Relaxed surfaces of Zr2N (R-3m)

Miller indices refer to the conventional cell with roughly a = 3.3 Å, c = 15.6 Å. A slab's termination, or an adsorbate's site, needn't be the most stable one. Unless it was free, the lattice is the bulk crystal's, which may come from another functional.

A (0001) slab (3 N and 6 Zr atoms), relaxed in r2SCAN+rVV10:
9
Lattice="3.2749 0 0 -1.6375 2.8362 0 0 0 27.9703" pbc="T T F"
Zr 0 0 7.526
N 0 1.891 8.719
Zr 1.637 0.945 9.99
Zr 0 1.891 12.745
N 1.637 0.945 13.985
Zr 0 0 15.226
Zr 1.637 0.945 17.981
N 0 0 19.251
Zr 0 1.891 20.444

A (10-14) slab (7 N and 14 Zr atoms), relaxed in r2SCAN+rVV10:
21
Lattice="3.2749 0 0 0 6.4702 0 0 0 28.8984" pbc="T T F"
N 1.637 4.883 7.432
Zr 0 3.36 7.627
Zr 0 6.389 7.664
Zr 1.637 4.898 9.811
N 0 0.005 9.869
Zr 1.637 1.591 9.861
Zr 0 0.117 12.092
N 1.637 1.66 12.148
Zr 0 3.209 12.199
Zr 1.637 1.754 14.416
N 0 3.315 14.449
Zr 1.637 4.877 14.482
Zr 0 3.421 16.699
Zr 0 0.043 16.807
N 1.637 4.97 16.75
N 0 0.155 19.029
Zr 1.637 5.04 19.037
Zr 1.637 1.732 19.088
Zr 0 0.242 21.235
Zr 0 3.27 21.272
N 1.637 1.748 21.466

A (1 0 -1 10) slab (10 N and 20 Zr atoms), relaxed in r2SCAN+rVV10:
30
Lattice="3.2749 0 0 0 10.8138 0 0 0 28.6341" pbc="T T F"
Zr 0 5.654 7.654
N 1.637 4.207 8.102
Zr 1.637 8.214 8.838
Zr 0 2.953 8.92
N 0 6.827 9.47
Zr 1.637 5.359 10.198
Zr 0 10.742 10.261
N 1.637 9.297 10.764
Zr 0 7.852 11.463
Zr 1.637 2.303 11.664
N 0 0.87 12.305
Zr 1.637 10.25 12.855
Zr 0 4.778 13.005
N 1.637 3.358 13.666
Zr 0 1.933 14.318
Zr 1.637 7.297 14.316
N 0 5.872 14.969
Zr 1.637 4.452 15.63
Zr 0 9.794 15.779
N 1.637 8.36 16.329
Zr 0 6.927 16.97
Zr 1.637 1.378 17.171
N 0 10.747 17.87
Zr 0 3.872 18.436
Zr 1.637 9.302 18.373
N 1.637 2.404 19.164
Zr 1.637 6.278 19.714
Zr 0 1.016 19.796
N 0 5.024 20.532
Zr 1.637 3.577 20.98

A (10-17) slab (9 N and 18 Zr atoms), relaxed in r2SCAN+rVV10:
27
Lattice="3.2749 0 0 -1.6375 8.4473 0 0 0 29.8616" pbc="T T F"
Zr 0 7.245 7.598
N 1.637 5.749 7.77
Zr 0 4.356 8.361
Zr 0 1.135 9.263
N 0 8.059 9.574
Zr 1.637 6.481 10.06
Zr 1.637 3.296 10.993
N 0 1.762 11.401
Zr 1.637 0.246 11.749
Zr 0 5.505 12.77
N 1.637 3.977 13.186
Zr 0 2.485 13.521
Zr 1.637 7.728 14.551
N 0 6.225 14.931
Zr 1.637 4.723 15.311
Zr 1.637 1.519 16.341
N 0 0.027 16.675
Zr 0 6.945 17.092
Zr 0 3.758 18.113
N 1.637 2.242 18.461
Zr 0 0.707 18.869
Zr 1.637 5.97 19.801
N 0 4.392 20.288
Zr 1.637 2.869 20.598
Zr 0 8.095 21.5
N 1.637 6.702 22.091
Zr 0 5.205 22.263
